Relaxed structures: Nb8N

In Nb8N, one N atom in 4 was replaced by C, F or S. All runs used one cell of 36 atoms, in which the atoms and the lattice relaxed.

Nb8N (P42/mnm), relaxed in r2SCAN:
{"group": "P4_2/mnm", "cell": {"a": 9.603, "c": 3.263}, "sites": [["N", "2a", 0, 0, 0], ["Nb", "4f", 0.1115, 0.8885, 0.5], ["Nb", "4f", 0.1538, 0.1538, 0], ["Nb", "8i", 0.1163, 0.6266, 0]]}

Nb8N (P42/mnm), relaxed in PBEsol:
{"group": "P4_2/mnm", "cell": {"a": 9.522, "c": 3.234}, "sites": [["N", "2a", 0, 0, 0], ["Nb", "4f", 0.111, 0.889, 0.5], ["Nb", "4f", 0.1543, 0.1543, 0], ["Nb", "8i", 0.1157, 0.6265, 0]]}

Nb8N (P42/mnm), relaxed in HSE06:
{"group": "P4_2/mnm", "cell": {"a": 9.551, "c": 3.256}, "sites": [["N", "2a", 0, 0, 0], ["Nb", "4f", 0.1108, 0.8892, 0.5], ["Nb", "4f", 0.1539, 0.1539, 0], ["Nb", "8i", 0.1166, 0.6262, 0]]}

C substituting for N in Nb8N (P42/mnm), 1 in 4, relaxed in r2SCAN:
{"group": "Cmmm", "cell": {"a": 13.583, "b": 13.611, "c": 6.53}, "sites": [["C", "2a", 0, 0, 0], ["N", "2d", 0, 0, 0.5], ["N", "4l", 0, 0.5, 0.2505], ["Nb", "4i", 0, 0.156, 0], ["Nb", "4i", 0, 0.3892, 0], ["Nb", "4j", 0, 0.1539, 0.5], ["Nb", "4j", 0, 0.3889, 0.5], ["Nb", "8o", 0.1111, 0, 0.2502], ["Nb", "8o", 0.1539, 0.5, 0.25], ["Nb", "8p", 0.2446, 0.1288, 0], ["Nb", "8q", 0.2454, 0.1293, 0.5], ["Nb", "16r", 0.129, 0.2558, 0.2504]]}

C substituting for N in Nb8N (P42/mnm), 1 in 4, relaxed in PBEsol:
{"group": "Cmmm", "cell": {"a": 13.471, "b": 13.482, "c": 6.473}, "sites": [["C", "2a", 0, 0, 0], ["N", "2d", 0, 0, 0.5], ["N", "4l", 0, 0.5, 0.2505], ["Nb", "4i", 0, 0.1565, 0], ["Nb", "4i", 0, 0.3896, 0], ["Nb", "4j", 0, 0.1544, 0.5], ["Nb", "4j", 0, 0.3893, 0.5], ["Nb", "8o", 0.1109, 0, 0.2504], ["Nb", "8o", 0.1543, 0.5, 0.25], ["Nb", "8p", 0.2444, 0.129, 0], ["Nb", "8q", 0.245, 0.1295, 0.5], ["Nb", "16r", 0.1292, 0.2559, 0.2504]]}

C substituting for N in Nb8N (P42/mnm), 1 in 4, relaxed in HSE06:
{"group": "Cmmm", "cell": {"a": 13.504, "b": 13.54, "c": 6.518}, "sites": [["C", "2a", 0, 0, 0], ["N", "2d", 0, 0, 0.5], ["N", "4l", 0, 0.5, 0.2505], ["Nb", "4i", 0, 0.1564, 0], ["Nb", "4i", 0, 0.39, 0], ["Nb", "4j", 0, 0.1541, 0.5], ["Nb", "4j", 0, 0.3896, 0.5], ["Nb", "8o", 0.1104, 0, 0.2503], ["Nb", "8o", 0.1541, 0.5, 0.25], ["Nb", "8p", 0.245, 0.1289, 0], ["Nb", "8q", 0.2459, 0.1294, 0.5], ["Nb", "16r", 0.1291, 0.2555, 0.2504]]}

F substituting for N in Nb8N (P42/mnm), 1 in 4, relaxed in r2SCAN:
{"group": "Cmmm", "cell": {"a": 13.528, "b": 13.656, "c": 6.557}, "sites": [["F", "2a", 0, 0, 0], ["N", "2d", 0, 0, 0.5], ["N", "4l", 0, 0.5, 0.2504], ["Nb", "4g", 0.1118, 0.5, 0], ["Nb", "4g", 0.16, 0, 0], ["Nb", "4h", 0.1118, 0.5, 0.5], ["Nb", "4h", 0.1532, 0, 0.5], ["Nb", "8n", 0, 0.1189, 0.2637], ["Nb", "8n", 0, 0.348, 0.2492], ["Nb", "8p", 0.128, 0.2439, 0], ["Nb", "8q", 0.1269, 0.2444, 0.5], ["Nb", "16r", 0.2445, 0.372, 0.2489]]}

F substituting for N in Nb8N (P42/mnm), 1 in 4, relaxed in PBEsol:
{"group": "Cmmm", "cell": {"a": 13.407, "b": 13.526, "c": 6.506}, "sites": [["F", "2a", 0, 0, 0], ["N", "2d", 0, 0, 0.5], ["N", "4l", 0, 0.5, 0.2504], ["Nb", "4g", 0.1112, 0.5, 0], ["Nb", "4g", 0.1605, 0, 0], ["Nb", "4h", 0.1111, 0.5, 0.5], ["Nb", "4h", 0.154, 0, 0.5], ["Nb", "8n", 0, 0.1177, 0.2639], ["Nb", "8n", 0, 0.3473, 0.2493], ["Nb", "8p", 0.1284, 0.2435, 0], ["Nb", "8q", 0.1273, 0.2442, 0.5], ["Nb", "16r", 0.2442, 0.3715, 0.2491]]}

F substituting for N in Nb8N (P42/mnm), 1 in 4, relaxed in HSE06:
{"group": "Cmmm", "cell": {"a": 13.44, "b": 13.598, "c": 6.544}, "sites": [["F", "2a", 0, 0, 0], ["N", "2d", 0, 0, 0.5], ["N", "4l", 0, 0.5, 0.2504], ["Nb", "4g", 0.1114, 0.5, 0], ["Nb", "4g", 0.1605, 0, 0], ["Nb", "4h", 0.1114, 0.5, 0.5], ["Nb", "4h", 0.1533, 0, 0.5], ["Nb", "8n", 0, 0.1187, 0.2643], ["Nb", "8n", 0, 0.3481, 0.2492], ["Nb", "8p", 0.1279, 0.2441, 0], ["Nb", "8q", 0.1267, 0.2446, 0.5], ["Nb", "16r", 0.245, 0.3721, 0.2487]]}

S substituting for N in Nb8N (P42/mnm), 1 in 4, relaxed in r2SCAN:
{"group": "Cmmm", "cell": {"a": 13.623, "b": 13.665, "c": 6.603}, "sites": [["N", "2d", 0, 0, 0.5], ["N", "4l", 0, 0.5, 0.2527], ["Nb", "4g", 0.1088, 0.5, 0], ["Nb", "4g", 0.1703, 0, 0], ["Nb", "4h", 0.1104, 0.5, 0.5], ["Nb", "4h", 0.1548, 0, 0.5], ["Nb", "8n", 0, 0.1174, 0.266], ["Nb", "8n", 0, 0.3474, 0.2488], ["Nb", "8p", 0.1293, 0.245, 0], ["Nb", "8q", 0.1287, 0.2465, 0.5], ["Nb", "16r", 0.2425, 0.3703, 0.2519], ["S", "2a", 0, 0, 0]]}

S substituting for N in Nb8N (P42/mnm), 1 in 4, relaxed in PBEsol:
{"group": "Cmmm", "cell": {"a": 13.5, "b": 13.55, "c": 6.544}, "sites": [["N", "2d", 0, 0, 0.5], ["N", "4l", 0, 0.5, 0.2523], ["Nb", "4g", 0.1085, 0.5, 0], ["Nb", "4g", 0.1704, 0, 0], ["Nb", "4h", 0.1099, 0.5, 0.5], ["Nb", "4h", 0.1553, 0, 0.5], ["Nb", "8n", 0, 0.1169, 0.2661], ["Nb", "8n", 0, 0.3469, 0.2489], ["Nb", "8p", 0.1296, 0.2446, 0], ["Nb", "8q", 0.1291, 0.2464, 0.5], ["Nb", "16r", 0.2423, 0.3699, 0.252], ["S", "2a", 0, 0, 0]]}

S substituting for N in Nb8N (P42/mnm), 1 in 4, relaxed in HSE06:
{"group": "Cmmm", "cell": {"a": 13.545, "b": 13.598, "c": 6.584}, "sites": [["N", "2d", 0, 0, 0.5], ["N", "4l", 0, 0.5, 0.2525], ["Nb", "4g", 0.1082, 0.5, 0], ["Nb", "4g", 0.1703, 0, 0], ["Nb", "4h", 0.1098, 0.5, 0.5], ["Nb", "4h", 0.155, 0, 0.5], ["Nb", "8n", 0, 0.1167, 0.2663], ["Nb", "8n", 0, 0.3474, 0.249], ["Nb", "8p", 0.1294, 0.2453, 0], ["Nb", "8q", 0.1288, 0.2469, 0.5], ["Nb", "16r", 0.2427, 0.3703, 0.2518], ["S", "2a", 0, 0, 0]]}
